Relaxed structures from a DFT study of these cases:
- tetrakis(dimethylamido)hafnium adsorbed on a full inhibitor layer of methanethiol (bound by MeSH → CH3S* + ½ H2; 8.1 per nm²) on bare W(110)
- the reaction Hf(NMe2)4 → C8H23HfN4* + H* (by C-H scission; Hf(NMe2)4 = tetrakis(dimethylamido)hafnium) at a full inhibitor layer of methanethiol (bound by MeSH → CH3S* + ½ H2; 8.1 per nm²) on bare W(110)
- the reaction Hf(NMe2)4 → Hf(NMe2)3* + NMe2* (Hf(NMe2)4 = tetrakis(dimethylamido)hafnium) at a full inhibitor layer of methanethiol (bound by MeSH → CH3S* + ½ H2; 8.1 per nm²) on bare W(110)
- the reaction [CH3S]* + Hf(NMe2)4 → NMe2* + [CH3S]Hf(NMe2)3 (Hf(NMe2)4 = tetrakis(dimethylamido)hafnium) at a full inhibitor layer of methanethiol (bound by MeSH → CH3S* + ½ H2; 8.1 per nm²) on bare W(110)
- tetrakis(dimethylamido)hafnium adsorbed on a full inhibitor layer of methanethiol (bound by MeSH → CH3S* + ½ H2; 8.1 per nm²), less one molecule per cell, on bare W(110)
- the reaction Hf(NMe2)4 → C8H23HfN4* + H* (by C-H scission; Hf(NMe2)4 = tetrakis(dimethylamido)hafnium) at a full inhibitor layer of methanethiol (bound by MeSH → CH3S* + ½ H2; 8.1 per nm²), less one molecule per cell, on bare W(110)
- the reaction Hf(NMe2)4 → Hf(NMe2)3* + NMe2* (Hf(NMe2)4 = tetrakis(dimethylamido)hafnium) at a full inhibitor layer of methanethiol (bound by MeSH → CH3S* + ½ H2; 8.1 per nm²), less one molecule per cell, on bare W(110)
- the reaction [CH3S]* + Hf(NMe2)4 → NMe2* + [CH3S]Hf(NMe2)3 (Hf(NMe2)4 = tetrakis(dimethylamido)hafnium) at a full inhibitor layer of methanethiol (bound by MeSH → CH3S* + ½ H2; 8.1 per nm²), less one molecule per cell, on bare W(110)

They can include metastable forms and reference structures, such as a clean host or a free molecule. Learned potentials proposed many of the starting structures, and made any amorphous part.

A slab (C19H57HfN4S11W84), relaxed in r2SCAN+rVV10 with the first 42 atoms held:
176
Lattice="12.9382 0 0 -5.9863 11.47 0 0 0 30" pbc="T T F"
W 3.862 0.273 6
W 11.586 0.819 6
W 6.373 1.365 6
W 1.159 1.912 6
W 8.883 2.458 6
W 3.669 3.004 6
W -1.545 3.55 6
W 6.179 4.096 6
W 0.965 4.643 6
W 8.69 5.189 6
W 3.476 5.735 6
W -1.738 6.281 6
W 5.986 6.827 6
W 0.772 7.374 6
W 8.497 7.92 6
W 3.283 8.466 6
W -1.931 9.012 6
W 5.793 9.558 6
W 0.579 10.104 6
W -4.635 10.651 6
W 3.09 11.197 6
W 0 0 8.235
W 7.724 0.546 8.235
W 2.51 1.092 8.235
W 10.235 1.639 8.235
W 5.021 2.185 8.235
W -0.193 2.731 8.235
W 7.531 3.277 8.235
W 2.317 3.823 8.235
W 10.042 4.37 8.235
W 4.828 4.916 8.235
W -0.386 5.462 8.235
W 7.338 6.008 8.235
W 2.124 6.554 8.235
W -3.09 7.101 8.235
W 4.635 7.647 8.235
W -0.579 8.193 8.235
W 7.145 8.739 8.235
W 1.931 9.285 8.235
W -3.283 9.832 8.235
W 4.441 10.378 8.235
W -0.772 10.924 8.235
W 11.591 0.816 10.443
W 8.888 2.435 10.447
W 0.954 4.642 10.448
W 3.449 5.756 10.421
W -1.766 6.301 10.45
W 0.75 7.391 10.429
W -1.916 8.993 10.441
W -4.623 10.646 10.447
W 3.872 0.3 10.477
W 6.386 1.39 10.526
W 1.155 1.886 10.487
W 3.679 2.998 10.499
W -1.532 3.55 10.452
W 6.177 4.09 10.498
W 8.674 5.179 10.499
W 5.974 6.814 10.53
W 8.469 7.904 10.483
W 3.307 8.469 10.455
W 5.798 9.557 10.483
W 0.583 10.129 10.477
W 3.081 11.201 10.457
W -3.216 9.809 12.534
W 10.258 1.568 12.566
W 2.238 3.774 12.599
W 10.112 4.394 12.625
W -0.355 5.438 12.595
W 2.106 6.607 12.58
W 1.887 9.305 12.581
W 4.445 10.377 12.65
W -0.728 10.944 12.618
W -0.196 2.711 12.713
W 7.744 3.165 12.745
W 4.578 5.043 12.693
W 7.287 5.962 12.71
W -3.061 7.069 12.721
W -0.613 8.157 12.742
W 7.16 8.717 12.713
W -5.972 11.444 12.708
W 2.578 1.048 12.768
W 5.037 2.264 12.757
W 4.582 7.759 12.803
W 7.805 0.539 12.894
S 6.147 4.14 14.184
S 11.813 1.267 14.416
S 0.66 4.319 14.412
S 0.386 9.64 14.374
S -4.385 10.729 14.365
S 3.499 6.27 14.482
S 7.869 7.364 14.599
S 9.358 3.431 14.732
S 3.882 1.439 14.809
S -1.688 7.13 14.756
S 4.136 9.299 14.793
N 7.958 0.607 15.046
H 9.987 0.217 15.337
H 5.974 1.198 15.47
H 3.131 3.644 15.584
H 6.428 9.531 15.604
H 9.007 5.658 15.718
H -2.098 9.393 15.655
C 9.072 0.441 15.863
C 6.935 0.996 15.935
H 5.872 7.064 15.916
H 2.009 2.333 15.992
C 3.056 2.624 15.956
C 5.908 4.048 15.984
C -2.237 8.373 16.015
C 5.443 9.649 16.043
C 9.304 4.684 16.089
C 0.709 9.131 16.128
C -0.883 1.836 16.159
H 5.387 3.12 16.177
C 0.385 4.742 16.206
C 6.926 7.047 16.169
H 0.534 8.056 16.181
H -3.295 8.185 16.189
C -4.391 10.89 16.208
H 0.158 2.096 16.322
H 11.417 2.71 16.257
H 5.305 4.896 16.288
H 0.688 5.783 16.299
C 3.355 6.477 16.33
H 1.76 9.361 16.29
H 9.296 1.42 16.429
H -0.676 4.658 16.423
H 5.326 10.674 16.392
H 0.789 0.079 16.51
H 7.241 1.934 16.489
H 6.874 4.053 16.477
H 10.326 4.77 16.46
H 2.63 7.273 16.479
H -3.415 11.291 16.481
H 7.226 6.092 16.577
H -4.527 9.894 16.624
H 2.947 11.074 16.621
H 6.728 0.199 16.703
H 2.99 5.537 16.741
H 11.731 1.055 16.847
H 4.303 6.752 16.79
H 0.061 9.665 16.822
H 0.982 4.098 16.852
H 8.662 4.346 16.908
H 7.171 7.837 16.878
H -1.677 8.201 16.935
H 5.31 8.977 16.891
H 3.494 2.532 16.953
H 5.373 1.34 18.169
H 3.472 9.576 18.221
Hf 8.314 0.91 18.328
H 5.213 3.07 18.506
H 9.949 3.337 18.469
H 2.031 8.589 18.498
H -1.335 2.737 18.609
C 5.597 2.12 18.904
C 2.649 9.394 18.92
N 10.1 1.342 19.147
C 10.607 2.701 19.07
N 1.867 10.596 19.148
N 7.019 2.201 19.186
H 11.988 0.421 19.364
H 0.058 9.573 19.525
H 7.013 4.253 19.699
H 5.024 1.889 19.814
C 11.013 0.481 19.87
H 3.084 9.023 19.859
C 0.725 10.31 19.996
H 4.623 10.942 19.956
H 10.686 3.151 20.07
C 7.298 3.276 20.118
H 0.153 11.216 20.195
H 8.356 3.308 20.372
H 11.194 0.862 20.885
H 1.046 9.893 20.961
H 6.732 3.143 21.051

A slab (C11H33S11W84), relaxed in r2SCAN+rVV10 with the first 42 atoms held:
139
Lattice="12.9382 0 0 -5.9863 11.47 0 0 0 25" pbc="T T F"
W 3.862 0.273 6
W 11.586 0.819 6
W 6.373 1.365 6
W 1.159 1.912 6
W 8.883 2.458 6
W 3.669 3.004 6
W -1.545 3.55 6
W 6.179 4.096 6
W 0.965 4.643 6
W 8.69 5.189 6
W 3.476 5.735 6
W -1.738 6.281 6
W 5.986 6.827 6
W 0.772 7.374 6
W 8.497 7.92 6
W 3.283 8.466 6
W -1.931 9.012 6
W 5.793 9.558 6
W 0.579 10.104 6
W -4.635 10.651 6
W 3.09 11.197 6
W 0 0 8.235
W 7.724 0.546 8.235
W 2.51 1.092 8.235
W 10.235 1.639 8.235
W 5.021 2.185 8.235
W -0.193 2.731 8.235
W 7.531 3.277 8.235
W 2.317 3.823 8.235
W 10.042 4.37 8.235
W 4.828 4.916 8.235
W -0.386 5.462 8.235
W 7.338 6.008 8.235
W 2.124 6.554 8.235
W -3.09 7.101 8.235
W 4.635 7.647 8.235
W -0.579 8.193 8.235
W 7.145 8.739 8.235
W 1.931 9.285 8.235
W -3.283 9.832 8.235
W 4.441 10.378 8.235
W -0.772 10.924 8.235
W 11.588 0.82 10.441
W 8.895 2.453 10.418
W 3.456 5.756 10.43
W 0.755 7.383 10.418
W -1.919 8.995 10.431
W 3.865 0.295 10.476
W 6.384 1.389 10.506
W 1.155 1.886 10.495
W 3.682 3 10.508
W -1.531 3.551 10.463
W 6.181 4.099 10.496
W 0.957 4.633 10.461
W 8.673 5.183 10.509
W -1.766 6.293 10.451
W 5.976 6.817 10.533
W 8.472 7.904 10.496
W 3.295 8.469 10.478
W 5.793 9.562 10.491
W 0.573 10.104 10.463
W -4.621 10.645 10.453
W 3.081 11.196 10.456
W 7.743 0.53 12.633
W 10.222 1.584 12.56
W 2.243 3.766 12.621
W 10.111 4.392 12.641
W -0.356 5.428 12.614
W 2.094 6.625 12.585
W 1.863 9.274 12.626
W -3.201 9.817 12.55
W -0.762 10.906 12.617
W 5.065 2.284 12.748
W -0.208 2.685 12.727
W 7.749 3.154 12.75
W 4.595 5.044 12.705
W 7.304 5.989 12.732
W -3.044 7.064 12.724
W -0.583 8.161 12.656
W 7.15 8.701 12.723
W 4.453 10.408 12.666
W -5.964 11.432 12.715
W 2.61 1.069 12.798
W 4.589 7.768 12.81
S 6.188 4.141 14.207
S 11.733 1.181 14.41
S 0.633 4.275 14.434
S -4.337 10.814 14.361
S 3.489 6.258 14.465
S 0.804 10.507 14.457
S 9.345 3.364 14.725
S -1.556 7.305 14.721
S 7.857 7.433 14.668
S 4.053 1.389 14.812
S 3.97 9.328 14.751
H -1.992 9.607 15.434
H 8.295 0.665 15.578
H 3.22 3.566 15.569
H 5.716 7.255 15.745
H 8.572 5.433 15.805
H 6.106 9.923 15.806
C 7.465 0.032 15.895
C -1.862 8.651 15.94
C 3.229 2.558 15.98
C 6.095 3.833 16
C 9.286 4.656 16.047
H 2.203 2.211 16.099
H 5.904 2.768 16.11
H -2.669 5.123 16.085
C 6.731 7.159 16.112
C 5.08 9.798 16.144
C 11.992 1.662 16.171
C 0.282 4.61 16.226
C -4.353 10.813 16.197
H 6.632 0.632 16.259
H 0.068 2.029 16.287
C 3.312 6.414 16.301
H 11.263 2.446 16.37
H -0.764 4.396 16.425
H 5.28 4.423 16.411
H 0.467 5.675 16.355
H 7.043 4.097 16.451
H 6.904 6.179 16.548
H 2.755 7.336 16.464
H -2.75 8.383 16.514
H -4.559 9.792 16.514
H 4.675 10.736 16.518
H -3.358 11.121 16.515
H 0.873 0.026 16.557
H 2.745 5.55 16.642
H -0.992 8.697 16.596
H 1.804 10.784 16.647
H 11.807 0.801 16.808
H 4.28 6.453 16.796
H 3.741 2.527 16.944
H 0.935 4.01 16.859
H 6.948 7.923 16.857
H 5.008 9.045 16.928
H 9.055 4.172 16.999
